Relaxed structures from a DFT study of interstitial O at the Σ3 (111)[1-10] symmetric tilt grain boundary in fluorite NiSi2

They can include metastable forms and reference structures, such as a clean host or a free molecule. Learned potentials proposed many of the starting structures, and made any amorphous part.

A periodic cell (Ni70OSi140), relaxed in r2SCAN with the first 14 atoms held:
211
Lattice="9.5214 -3.2983 0 7.6171 6.5966 0 0 0 32.7343" pbc="T T T"
Si 1.904 0 1.201
Si 5.713 0 1.201
Si 9.521 0 1.201
Si 3.809 3.298 1.201
Si 7.617 3.298 1.201
Si 11.426 3.298 1.201
Si 15.234 3.298 1.201
Si 1.904 0 31.534
Si 5.713 0 31.534
Si 9.521 0 31.534
Si 3.809 3.298 31.534
Si 7.617 3.298 31.534
Si 11.426 3.298 31.534
Si 15.234 3.298 31.534
Ni 3.809 -1.097 2.068
Ni 7.617 -1.099 2.069
Ni 11.425 -1.098 2.068
Ni 5.712 2.2 2.069
Ni 9.522 2.201 2.068
Ni 13.33 2.2 2.069
Ni 7.618 5.498 2.068
Si 9.522 -2.198 2.645
Si 3.808 1.102 2.645
Si 7.618 1.102 2.639
Si 11.426 1.102 2.642
Si 5.714 4.4 2.643
Si 9.523 4.4 2.645
Si 13.33 4.4 2.643
Si 3.807 -1.103 4.294
Si 7.616 -1.107 4.295
Si 11.422 -1.106 4.294
Si 5.709 2.194 4.295
Si 9.521 2.195 4.295
Si 13.328 2.193 4.295
Si 7.617 5.491 4.294
Ni 9.52 -2.207 5.091
Ni 3.805 1.095 5.091
Ni 7.616 1.094 5.084
Ni 11.424 1.093 5.089
Ni 5.713 4.393 5.089
Ni 9.523 4.394 5.09
Ni 13.328 4.393 5.089
Si 1.902 -0.006 5.813
Si 5.71 -0.004 5.805
Si 9.518 -0.007 5.804
Si 3.808 3.294 5.809
Si 7.617 3.293 5.805
Si 11.425 3.29 5.81
Si 15.231 3.292 5.81
Si 9.517 -2.212 7.39
Si 3.803 1.093 7.391
Si 7.614 1.09 7.384
Si 11.423 1.088 7.389
Si 5.711 4.388 7.389
Si 9.522 4.388 7.39
Si 13.326 4.389 7.389
Ni 5.709 -0.005 8.147
Ni 9.516 -0.014 8.146
Ni 7.62 3.287 8.147
Ni 1.903 -0.01 8.162
Ni 3.809 3.292 8.155
Ni 11.426 3.285 8.156
Ni 15.228 3.288 8.156
Si 3.812 -1.111 8.911
Si 7.611 -1.108 8.911
Si 11.424 -1.105 8.91
Si 5.716 2.192 8.911
Si 9.521 2.184 8.911
Si 13.329 2.188 8.927
Si 7.613 5.485 8.912
Si 1.902 -0.014 10.5
Si 5.709 -0.008 10.489
Si 9.515 -0.018 10.489
Si 3.81 3.291 10.497
Si 7.62 3.282 10.489
Si 11.428 3.278 10.497
Si 15.224 3.284 10.498
Ni 3.812 -1.119 11.214
Ni 7.6 -1.108 11.211
Ni 11.424 -1.105 11.213
Ni 5.722 2.194 11.21
Ni 9.521 2.169 11.21
Ni 13.327 2.184 11.237
Ni 7.606 5.48 11.215
Si 9.507 -2.205 11.966
Si 3.819 1.092 11.967
Si 7.615 1.085 12.031
Si 11.425 1.093 12.036
Si 5.703 4.38 12.036
Si 9.519 4.369 11.965
Si 13.334 4.378 12.036
Si 3.838 -1.143 13.645
Si 11.425 -1.079 13.644
Si 7.579 5.459 13.644
Si 7.587 -1.106 13.665
Si 9.517 2.148 13.665
Si 5.731 2.193 13.665
Si 13.326 2.178 13.7
Ni 9.495 -2.2 14.176
Ni 3.829 1.089 14.178
Ni 9.514 4.348 14.174
Ni 7.612 1.079 14.27
Ni 11.422 1.085 14.277
Ni 5.705 4.375 14.277
Ni 13.331 4.374 14.278
Si 1.902 -0.018 14.776
Si 5.697 -0.006 15.156
Si 9.511 -0.033 15.156
Si 3.809 3.259 15.155
Si 7.631 3.282 15.155
Si 11.402 3.287 15.154
Si 15.248 3.293 15.153
O 1.87 -0.055 16.368
Si 5.699 -0.005 17.58
Si 9.512 -0.034 17.58
Si 3.809 3.258 17.581
Si 7.632 3.282 17.582
Si 11.403 3.287 17.582
Si 15.249 3.295 17.581
Si 1.903 -0.017 17.96
Ni 7.613 1.079 18.466
Ni 11.424 1.085 18.458
Ni 5.706 4.376 18.457
Ni 13.332 4.375 18.459
Ni 9.497 -2.199 18.561
Ni 3.83 1.09 18.558
Ni 9.516 4.349 18.562
Si 13.328 2.179 19.033
Si 3.839 -1.143 19.09
Si 7.589 -1.106 19.072
Si 11.426 -1.078 19.091
Si 9.519 2.149 19.07
Si 5.732 2.194 19.07
Si 7.579 5.461 19.091
Si 7.617 1.086 20.704
Si 11.427 1.095 20.699
Si 5.705 4.381 20.699
Si 13.337 4.38 20.7
Si 9.51 -2.203 20.77
Si 3.822 1.094 20.768
Si 9.521 4.371 20.771
Ni 3.815 -1.117 21.521
Ni 7.603 -1.106 21.526
Ni 11.428 -1.103 21.523
Ni 5.724 2.196 21.525
Ni 9.523 2.171 21.524
Ni 13.33 2.186 21.498
Ni 7.609 5.481 21.521
Si 1.904 -0.012 22.235
Si 5.711 -0.006 22.246
Si 9.518 -0.016 22.246
Si 3.812 3.293 22.238
Si 7.622 3.284 22.246
Si 11.431 3.279 22.237
Si 15.227 3.285 22.238
Si 3.812 -1.111 23.825
Si 7.612 -1.107 23.825
Si 11.425 -1.104 23.825
Si 5.717 2.192 23.825
Si 9.522 2.185 23.824
Si 13.33 2.189 23.808
Si 7.613 5.485 23.824
Ni 1.903 -0.01 24.573
Ni 5.71 -0.005 24.589
Ni 9.517 -0.013 24.59
Ni 3.81 3.293 24.581
Ni 7.62 3.288 24.589
Ni 11.427 3.285 24.579
Ni 15.228 3.288 24.58
Si 9.517 -2.212 25.344
Si 3.804 1.093 25.344
Si 11.423 1.089 25.346
Si 5.712 4.389 25.347
Si 9.522 4.389 25.345
Si 13.326 4.389 25.346
Si 7.614 1.09 25.351
Si 1.901 -0.007 26.923
Si 5.709 -0.005 26.931
Si 9.517 -0.008 26.931
Si 3.806 3.293 26.927
Si 7.616 3.292 26.931
Si 11.423 3.29 26.926
Si 15.229 3.291 26.926
Ni 9.518 -2.208 27.644
Ni 3.803 1.094 27.644
Ni 11.423 1.092 27.646
Ni 5.711 4.392 27.647
Ni 9.522 4.393 27.645
Ni 13.326 4.391 27.647
Ni 7.614 1.093 27.652
Si 3.806 -1.104 28.441
Si 7.614 -1.107 28.441
Si 11.421 -1.106 28.441
Si 5.708 2.193 28.441
Si 9.519 2.194 28.441
Si 13.327 2.192 28.441
Si 7.616 5.49 28.442
Si 9.522 -2.198 30.091
Si 3.808 1.101 30.091
Si 7.617 1.101 30.096
Si 11.425 1.102 30.093
Si 5.713 4.399 30.093
Si 9.522 4.4 30.09
Si 13.33 4.399 30.092
Ni 3.809 -1.097 30.667
Ni 7.617 -1.099 30.666
Ni 11.425 -1.097 30.667
Ni 5.712 2.2 30.666
Ni 9.521 2.201 30.666
Ni 13.33 2.2 30.666
Ni 7.617 5.498 30.667

A periodic cell (Ni70OSi140), relaxed in r2SCAN with the first 14 atoms held:
211
Lattice="9.5214 -3.2983 0 7.6171 6.5966 0 0 0 32.7343" pbc="T T T"
Si 1.904 0 1.201
Si 5.713 0 1.201
Si 9.521 0 1.201
Si 3.809 3.298 1.201
Si 7.617 3.298 1.201
Si 11.426 3.298 1.201
Si 15.234 3.298 1.201
Si 1.904 0 31.534
Si 5.713 0 31.534
Si 9.521 0 31.534
Si 3.809 3.298 31.534
Si 7.617 3.298 31.534
Si 11.426 3.298 31.534
Si 15.234 3.298 31.534
Ni 3.809 -1.097 2.068
Ni 7.617 -1.098 2.069
Ni 11.426 -1.098 2.068
Ni 5.713 2.201 2.068
Ni 9.522 2.2 2.069
Ni 13.329 2.2 2.068
Ni 7.616 5.499 2.069
Si 9.522 -2.196 2.643
Si 3.809 1.102 2.645
Si 7.617 1.102 2.643
Si 11.426 1.1 2.645
Si 5.712 4.4 2.646
Si 9.522 4.4 2.639
Si 13.33 4.4 2.642
Si 3.806 -1.102 4.295
Si 7.613 -1.103 4.295
Si 11.423 -1.104 4.294
Si 5.709 2.197 4.294
Si 9.518 2.194 4.295
Si 13.324 2.194 4.294
Si 7.611 5.494 4.295
Ni 9.519 -2.201 5.089
Ni 3.808 1.098 5.09
Ni 7.612 1.096 5.089
Ni 11.421 1.093 5.091
Ni 5.706 4.396 5.091
Ni 9.517 4.395 5.084
Ni 13.326 4.393 5.089
Si 1.902 -0.003 5.805
Si 5.709 -0.006 5.81
Si 9.515 -0.004 5.81
Si 3.804 3.294 5.813
Si 7.612 3.296 5.805
Si 11.42 3.293 5.804
Si 15.231 3.296 5.809
Si 9.516 -2.205 7.389
Si 3.805 1.093 7.39
Si 7.609 1.094 7.389
Si 11.418 1.089 7.39
Si 5.704 4.394 7.391
Si 9.514 4.391 7.384
Si 13.323 4.39 7.389
Ni 1.903 -0.008 8.147
Ni 7.61 3.296 8.147
Ni 11.416 3.288 8.146
Ni 5.71 -0.01 8.156
Ni 9.511 -0.007 8.156
Ni 3.803 3.291 8.162
Ni 15.23 3.295 8.155
Si 3.805 -1.111 8.911
Si 7.612 -1.107 8.927
Si 11.417 -1.108 8.912
Si 5.712 2.19 8.911
Si 9.512 2.194 8.911
Si 13.324 2.196 8.91
Si 7.616 5.494 8.911
Si 1.902 -0.012 10.489
Si 5.71 -0.017 10.497
Si 9.507 -0.011 10.498
Si 3.801 3.288 10.5
Si 7.608 3.294 10.489
Si 11.414 3.284 10.489
Si 15.23 3.295 10.497
Ni 3.803 -1.125 11.21
Ni 7.61 -1.11 11.237
Ni 11.41 -1.113 11.215
Ni 5.712 2.183 11.214
Ni 9.499 2.194 11.211
Ni 13.324 2.197 11.213
Ni 7.621 5.496 11.21
Si 9.507 -2.212 12.036
Si 3.801 1.075 11.965
Si 7.616 1.084 12.036
Si 11.407 1.097 11.966
Si 5.719 4.394 11.967
Si 9.514 4.387 12.031
Si 13.324 4.395 12.036
Si 11.382 -1.133 13.645
Si 5.736 2.159 13.645
Si 13.324 2.223 13.645
Si 3.799 -1.146 13.665
Si 7.608 -1.116 13.701
Si 9.486 2.196 13.665
Si 7.63 5.495 13.665
Ni 3.796 1.053 14.174
Ni 11.395 1.102 14.177
Ni 5.728 4.392 14.177
Ni 9.508 -2.217 14.277
Ni 7.612 1.08 14.277
Ni 9.511 4.382 14.27
Ni 13.321 4.387 14.277
Si 3.801 3.284 14.776
Si 1.913 -0.012 15.155
Si 5.684 -0.007 15.154
Si 9.53 -0.001 15.154
Si 7.596 3.297 15.156
Si 11.41 3.27 15.156
Si 15.229 3.263 15.154
O 3.777 3.245 16.368
Si 1.913 -0.013 17.582
Si 5.685 -0.007 17.582
Si 9.531 0.001 17.582
Si 7.597 3.297 17.58
Si 11.411 3.269 17.58
Si 15.229 3.263 17.581
Si 3.801 3.286 17.96
Ni 9.509 -2.216 18.458
Ni 7.614 1.081 18.459
Ni 9.512 4.382 18.466
Ni 13.322 4.388 18.458
Ni 3.797 1.054 18.562
Ni 11.396 1.103 18.561
Ni 5.729 4.392 18.559
Si 7.609 -1.115 19.033
Si 3.8 -1.145 19.07
Si 11.382 -1.132 19.091
Si 5.738 2.16 19.09
Si 9.488 2.197 19.071
Si 13.325 2.225 19.091
Si 7.631 5.496 19.071
Si 9.508 -2.211 20.699
Si 7.618 1.086 20.7
Si 9.516 4.389 20.704
Si 13.326 4.397 20.699
Si 3.803 1.077 20.771
Si 11.408 1.1 20.77
Si 5.721 4.396 20.769
Ni 3.805 -1.122 21.524
Ni 7.612 -1.108 21.498
Ni 11.412 -1.111 21.521
Ni 5.714 2.185 21.522
Ni 9.501 2.196 21.526
Ni 13.326 2.199 21.523
Ni 7.623 5.498 21.525
Si 1.904 -0.01 22.246
Si 5.712 -0.015 22.237
Si 9.508 -0.009 22.237
Si 3.803 3.291 22.235
Si 7.61 3.296 22.246
Si 11.416 3.286 22.246
Si 15.233 3.298 22.238
Si 3.804 -1.11 23.824
Si 7.612 -1.106 23.808
Si 11.417 -1.108 23.824
Si 5.712 2.191 23.825
Si 9.512 2.195 23.825
Si 13.325 2.198 23.826
Si 7.616 5.494 23.825
Ni 1.903 -0.007 24.589
Ni 5.709 -0.009 24.579
Ni 9.511 -0.006 24.58
Ni 3.802 3.292 24.573
Ni 7.609 3.297 24.589
Ni 11.416 3.289 24.589
Ni 15.23 3.297 24.581
Si 9.516 -2.204 25.347
Si 3.805 1.094 25.345
Si 7.609 1.094 25.346
Si 11.417 1.09 25.344
Si 5.703 4.395 25.344
Si 13.323 4.391 25.346
Si 9.514 4.392 25.351
Si 1.9 -0.004 26.931
Si 5.707 -0.006 26.926
Si 9.513 -0.004 26.926
Si 13.324 -0.004 26.923
Si 7.61 3.295 26.931
Si 11.418 3.293 26.931
Si 15.229 3.296 26.927
Ni 9.516 -2.202 27.647
Ni 3.806 1.097 27.645
Ni 7.61 1.096 27.647
Ni 11.419 1.093 27.644
Ni 5.705 4.395 27.644
Ni 13.324 4.393 27.646
Ni 9.515 4.394 27.652
Si 3.804 -1.102 28.441
Si 7.611 -1.104 28.441
Si 11.422 -1.104 28.442
Si 5.707 2.197 28.441
Si 9.516 2.193 28.441
Si 13.323 2.194 28.441
Si 7.61 5.493 28.441
Si 9.521 -2.197 30.093
Si 3.809 1.102 30.09
Si 7.617 1.101 30.092
Si 11.426 1.101 30.091
Si 5.712 4.4 30.09
Si 9.521 4.4 30.096
Si 13.329 4.4 30.093
Ni 3.809 -1.097 30.666
Ni 7.617 -1.098 30.666
Ni 11.426 -1.098 30.667
Ni 5.713 2.201 30.667
Ni 9.521 2.199 30.666
Ni 13.329 2.201 30.666
Ni 7.616 5.498 30.666

A slab (Ni70OSi140), relaxed in r2SCAN with the first 14 atoms held:
211
Lattice="9.5214 -3.2983 0 7.6171 6.5966 0 0 0 43.03" pbc="T T F"
Si 1.901 0.006 20.323
Si 5.709 0.006 20.323
Si 9.518 0.006 20.323
Si 13.326 0.006 20.323
Si 7.613 3.304 20.323
Si 11.422 3.304 20.323
Si 15.231 3.304 20.323
Si 1.901 0.006 22.709
Si 5.709 0.006 22.709
Si 9.518 0.006 22.709
Si 13.326 0.006 22.709
Si 7.613 3.304 22.709
Si 11.422 3.304 22.709
Si 15.231 3.304 22.709
Si 1.92 0.017 6.49
Si 5.729 0.017 6.49
Si 9.537 0.017 6.49
Si 13.346 0.017 6.49
Si 7.633 3.315 6.49
Si 11.441 3.315 6.49
Si 15.25 3.315 6.49
Ni 9.536 -2.181 7.197
Ni 3.823 1.117 7.197
Ni 7.632 1.117 7.197
Ni 11.44 1.117 7.197
Ni 5.727 4.416 7.197
Ni 9.536 4.416 7.197
Ni 13.344 4.416 7.197
Si 3.823 -1.081 7.889
Si 7.632 -1.081 7.889
Si 11.44 -1.081 7.889
Si 5.728 2.217 7.889
Si 9.536 2.217 7.889
Si 13.345 2.217 7.889
Si 7.632 5.516 7.889
Si 9.534 -2.185 9.478
Si 3.821 1.113 9.478
Si 7.629 1.113 9.478
Si 11.438 1.113 9.478
Si 5.725 4.411 9.478
Si 9.534 4.411 9.478
Si 13.342 4.411 9.478
Ni 3.821 -1.086 10.26
Ni 7.629 -1.086 10.26
Ni 11.438 -1.086 10.26
Ni 5.725 2.212 10.26
Ni 9.534 2.212 10.26
Ni 13.342 2.212 10.26
Ni 7.629 5.511 10.26
Si 1.915 0.013 11.03
Si 5.724 0.013 11.03
Si 9.532 0.013 11.03
Si 13.341 0.013 11.03
Si 7.628 3.311 11.03
Si 11.437 3.311 11.03
Si 15.245 3.311 11.03
Si 3.814 -1.089 12.583
Si 7.623 -1.089 12.583
Si 11.431 -1.089 12.583
Si 5.718 2.21 12.583
Si 9.527 2.21 12.583
Si 13.335 2.21 12.583
Si 7.623 5.508 12.583
Ni 1.91 0.012 13.361
Ni 5.718 0.012 13.361
Ni 9.527 0.012 13.361
Ni 13.335 0.012 13.361
Ni 7.623 3.31 13.361
Ni 11.431 3.31 13.361
Ni 15.24 3.31 13.361
Si 9.526 -2.187 14.131
Si 3.813 1.111 14.131
Si 7.622 1.111 14.131
Si 11.43 1.111 14.131
Si 5.717 4.409 14.131
Si 9.526 4.41 14.131
Si 13.334 4.409 14.131
Si 1.903 0.008 15.706
Si 5.711 0.008 15.706
Si 9.52 0.008 15.706
Si 13.329 0.008 15.706
Si 7.616 3.307 15.706
Si 11.424 3.307 15.706
Si 15.233 3.307 15.706
Ni 9.519 -2.191 16.434
Ni 3.806 1.107 16.434
Ni 7.615 1.107 16.434
Ni 11.424 1.108 16.434
Ni 5.711 4.406 16.434
Ni 9.519 4.406 16.434
Ni 13.328 4.406 16.434
Si 3.807 -1.091 17.224
Si 7.615 -1.091 17.224
Si 11.424 -1.09 17.224
Si 5.711 2.208 17.224
Si 9.52 2.208 17.224
Si 13.328 2.208 17.224
Si 7.615 5.506 17.224
Si 9.518 -2.195 18.884
Si 3.805 1.103 18.884
Si 7.614 1.103 18.884
Si 11.422 1.103 18.884
Si 5.71 4.401 18.884
Si 9.518 4.401 18.884
Si 13.327 4.401 18.884
Ni 3.806 -1.096 19.45
Ni 7.614 -1.095 19.45
Ni 11.423 -1.095 19.449
Ni 5.71 2.203 19.449
Ni 9.518 2.203 19.449
Ni 13.327 2.203 19.449
Ni 7.614 5.501 19.449
Ni 3.806 -1.096 23.584
Ni 7.614 -1.096 23.583
Ni 11.424 -1.096 23.583
Ni 5.71 2.203 23.584
Ni 9.519 2.203 23.583
Ni 13.328 2.203 23.584
Ni 7.615 5.501 23.584
Si 9.519 -2.196 24.147
Si 3.806 1.102 24.149
Si 7.614 1.103 24.147
Si 11.423 1.103 24.147
Si 5.71 4.401 24.148
Si 9.519 4.401 24.148
Si 13.327 4.401 24.148
Si 3.806 -1.089 25.809
Si 7.613 -1.088 25.809
Si 11.424 -1.09 25.809
Si 5.71 2.21 25.809
Si 9.52 2.211 25.809
Si 13.327 2.21 25.809
Si 7.614 5.509 25.81
Ni 9.517 -2.187 26.598
Ni 3.807 1.108 26.6
Ni 7.616 1.112 26.596
Ni 11.423 1.108 26.596
Ni 5.709 4.408 26.601
Ni 9.518 4.409 26.6
Ni 13.327 4.408 26.601
Si 1.901 0.012 27.325
Si 5.714 0.011 27.326
Si 9.519 0.011 27.326
Si 13.327 0.009 27.326
Si 7.614 3.309 27.327
Si 11.423 3.307 27.324
Si 15.233 3.309 27.327
Si 9.522 -2.185 28.901
Si 3.814 1.111 28.903
Si 7.622 1.116 28.9
Si 11.427 1.109 28.9
Si 5.714 4.412 28.904
Si 9.524 4.412 28.903
Si 13.331 4.411 28.904
Ni 1.907 0.016 29.669
Ni 5.726 0.014 29.671
Ni 9.524 0.013 29.67
Ni 13.331 0.01 29.669
Ni 7.62 3.314 29.672
Ni 11.427 3.306 29.666
Ni 15.236 3.311 29.671
Si 3.815 -1.088 30.434
Si 7.626 -1.09 30.46
Si 11.425 -1.086 30.454
Si 5.715 2.212 30.451
Si 9.522 2.209 30.453
Si 13.333 2.208 30.451
Si 7.62 5.513 30.453
Si 1.908 0.017 32.004
Si 5.73 0.012 32.004
Si 9.526 0.017 32.008
Si 13.331 0.011 32.003
Si 7.62 3.314 32.005
Si 11.431 3.31 31.999
Si 15.239 3.311 32.007
Ni 3.823 -1.086 32.736
Ni 7.638 -1.093 32.789
Ni 11.423 -1.082 32.773
Ni 5.715 2.214 32.77
Ni 9.525 2.216 32.772
Ni 13.333 2.207 32.77
Ni 7.62 5.516 32.769
Si 9.535 -2.191 33.612
Si 3.806 1.11 33.554
Si 7.618 1.112 33.562
Si 11.427 1.113 33.568
Si 5.722 4.413 33.567
Si 9.531 4.422 33.552
Si 13.335 4.41 33.551
Si 3.85 -1.1 35.102
Si 11.425 -1.077 35.145
Si 5.7 2.205 35.148
Si 9.52 2.225 35.145
Si 13.346 2.208 35.143
Si 7.619 5.514 35.141
Si 7.63 -1.083 35.171
Ni 3.789 1.092 35.828
Ni 7.609 1.122 35.832
Ni 11.433 1.129 35.843
Ni 5.721 4.397 35.839
Ni 9.541 4.438 35.827
Ni 13.344 4.406 35.821
Ni 9.511 -2.174 35.885
Si 11.428 3.333 36.539
Si 5.696 0.011 36.553
Si 9.519 0.054 36.579
Si 3.806 3.296 36.574
Si 7.637 3.325 36.562
Si 15.21 3.289 36.582
Si 1.965 -0.019 36.689
O 0.927 0.576 37.726

A slab (Ni70OSi140), relaxed in r2SCAN with the first 14 atoms held:
211
Lattice="9.5214 -3.2983 0 7.6171 6.5966 0 0 0 43.03" pbc="T T F"
Si 1.901 0.006 20.323
Si 5.709 0.006 20.323
Si 9.518 0.006 20.323
Si 13.326 0.006 20.323
Si 7.613 3.304 20.323
Si 11.422 3.304 20.323
Si 15.231 3.304 20.323
Si 1.901 0.006 22.709
Si 5.709 0.006 22.709
Si 9.518 0.006 22.709
Si 13.326 0.006 22.709
Si 7.613 3.304 22.709
Si 11.422 3.304 22.709
Si 15.231 3.304 22.709
Si 1.916 0.013 6.49
Si 5.724 0.013 6.49
Si 9.533 0.013 6.49
Si 13.341 0.013 6.49
Si 7.628 3.312 6.49
Si 11.437 3.312 6.49
Si 15.245 3.312 6.49
Ni 9.531 -2.184 7.197
Ni 3.818 1.114 7.198
Ni 7.627 1.114 7.198
Ni 11.435 1.114 7.197
Ni 5.723 4.412 7.198
Ni 9.531 4.412 7.197
Ni 13.34 4.412 7.197
Si 3.819 -1.084 7.889
Si 7.627 -1.084 7.889
Si 11.436 -1.084 7.889
Si 5.723 2.214 7.889
Si 9.532 2.214 7.889
Si 13.34 2.214 7.889
Si 7.627 5.512 7.889
Si 9.53 -2.188 9.478
Si 3.817 1.11 9.478
Si 7.625 1.11 9.478
Si 11.434 1.11 9.478
Si 5.721 4.408 9.478
Si 9.53 4.408 9.478
Si 13.338 4.408 9.478
Ni 3.817 -1.089 10.26
Ni 7.625 -1.089 10.26
Ni 11.434 -1.089 10.26
Ni 5.721 2.209 10.26
Ni 9.53 2.209 10.26
Ni 13.338 2.209 10.26
Ni 7.625 5.507 10.26
Si 1.912 0.01 11.03
Si 5.72 0.01 11.03
Si 9.529 0.01 11.03
Si 13.337 0.01 11.03
Si 7.624 3.308 11.03
Si 11.433 3.308 11.03
Si 15.241 3.308 11.03
Si 3.811 -1.091 12.583
Si 7.62 -1.091 12.583
Si 11.428 -1.091 12.583
Si 5.715 2.207 12.583
Si 9.524 2.207 12.583
Si 13.332 2.207 12.583
Si 7.62 5.506 12.583
Ni 1.907 0.01 13.361
Ni 5.715 0.01 13.361
Ni 9.524 0.01 13.361
Ni 13.332 0.01 13.361
Ni 7.62 3.308 13.362
Ni 11.428 3.308 13.362
Ni 15.237 3.308 13.361
Si 9.523 -2.189 14.132
Si 3.811 1.109 14.132
Si 7.619 1.109 14.132
Si 11.428 1.109 14.132
Si 5.715 4.407 14.132
Si 9.523 4.407 14.132
Si 13.332 4.407 14.132
Si 1.901 0.006 15.706
Si 5.71 0.006 15.706
Si 9.518 0.006 15.706
Si 13.327 0.006 15.706
Si 7.614 3.305 15.706
Si 11.422 3.305 15.706
Si 15.231 3.305 15.706
Ni 9.518 -2.193 16.434
Ni 3.805 1.106 16.434
Ni 7.613 1.106 16.434
Ni 11.422 1.106 16.435
Ni 5.709 4.404 16.434
Ni 9.518 4.404 16.435
Ni 13.326 4.404 16.434
Si 3.805 -1.092 17.224
Si 7.614 -1.092 17.224
Si 11.422 -1.092 17.224
Si 5.709 2.206 17.224
Si 9.518 2.206 17.224
Si 13.327 2.206 17.224
Si 7.614 5.504 17.224
Si 9.518 -2.196 18.884
Si 3.805 1.103 18.884
Si 7.614 1.102 18.884
Si 11.422 1.103 18.884
Si 5.709 4.401 18.884
Si 9.518 4.401 18.885
Si 13.326 4.401 18.884
Ni 3.805 -1.096 19.45
Ni 7.614 -1.096 19.449
Ni 11.422 -1.096 19.45
Ni 5.71 2.202 19.45
Ni 9.518 2.203 19.45
Ni 13.327 2.203 19.45
Ni 7.614 5.501 19.45
Ni 3.806 -1.095 23.586
Ni 7.614 -1.096 23.585
Ni 11.423 -1.096 23.585
Ni 5.71 2.203 23.585
Ni 9.518 2.202 23.586
Ni 13.327 2.203 23.585
Ni 7.614 5.501 23.586
Si 9.518 -2.196 24.15
Si 7.614 1.103 24.15
Si 9.518 4.401 24.148
Si 13.327 4.401 24.15
Si 3.806 1.103 24.151
Si 11.423 1.102 24.151
Si 5.709 4.401 24.151
Si 3.805 -1.089 25.812
Si 7.612 -1.09 25.812
Si 11.421 -1.09 25.811
Si 5.708 2.209 25.811
Si 9.517 2.207 25.812
Si 13.325 2.208 25.811
Si 7.612 5.506 25.812
Ni 9.516 -2.19 26.604
Ni 3.805 1.109 26.604
Ni 7.612 1.107 26.603
Ni 11.421 1.106 26.604
Ni 5.706 4.406 26.605
Ni 9.517 4.406 26.6
Ni 13.325 4.406 26.604
Si 1.901 0.008 27.327
Si 5.708 0.008 27.33
Si 9.517 0.009 27.331
Si 13.326 0.008 27.332
Si 7.613 3.307 27.327
Si 11.421 3.306 27.327
Si 15.23 3.307 27.331
Si 9.521 -2.187 28.907
Si 3.809 1.111 28.907
Si 7.614 1.11 28.907
Si 11.424 1.109 28.907
Si 5.71 4.409 28.907
Si 9.52 4.408 28.903
Si 13.329 4.407 28.907
Ni 1.905 0.01 29.67
Ni 5.711 0.008 29.677
Ni 9.519 0.012 29.677
Ni 13.329 0.01 29.682
Ni 7.616 3.31 29.67
Ni 11.424 3.307 29.67
Ni 15.236 3.309 29.677
Si 3.807 -1.092 30.453
Si 7.616 -1.09 30.459
Si 11.422 -1.091 30.453
Si 5.715 2.207 30.453
Si 9.519 2.21 30.453
Si 13.329 2.211 30.453
Si 7.619 5.506 30.453
Si 1.91 0.013 32.005
Si 5.716 0.009 32.013
Si 9.523 0.012 32.013
Si 13.333 0.011 32.018
Si 7.618 3.31 32.005
Si 11.43 3.307 32.006
Si 15.24 3.311 32.013
Ni 3.811 -1.092 32.767
Ni 7.621 -1.087 32.777
Ni 11.426 -1.09 32.769
Ni 5.72 2.208 32.768
Ni 9.523 2.214 32.768
Ni 13.335 2.214 32.769
Ni 7.627 5.509 32.768
Si 9.529 -2.186 33.573
Si 3.812 1.115 33.554
Si 7.617 1.113 33.573
Si 11.434 1.108 33.555
Si 5.713 4.406 33.555
Si 9.525 4.409 33.573
Si 13.334 4.404 33.572
Si 3.815 -1.098 35.145
Si 9.513 2.22 35.146
Si 7.634 5.521 35.145
Si 7.623 -1.084 35.155
Si 11.443 -1.076 35.175
Si 5.705 2.22 35.175
Si 13.337 2.199 35.176
Ni 9.524 -2.182 35.846
Ni 3.812 1.093 35.8
Ni 7.621 1.111 35.847
Ni 11.413 1.125 35.801
Ni 5.737 4.421 35.8
Ni 13.337 4.413 35.846
Ni 9.526 4.412 35.856
Si 1.919 0.024 36.557
Si 5.705 0.018 36.556
Si 9.537 0.02 36.557
Si 7.608 3.315 36.558
Si 11.434 3.297 36.557
Si 15.24 3.298 36.557
Si 13.335 0.012 36.738
O 13.336 0.014 38.278
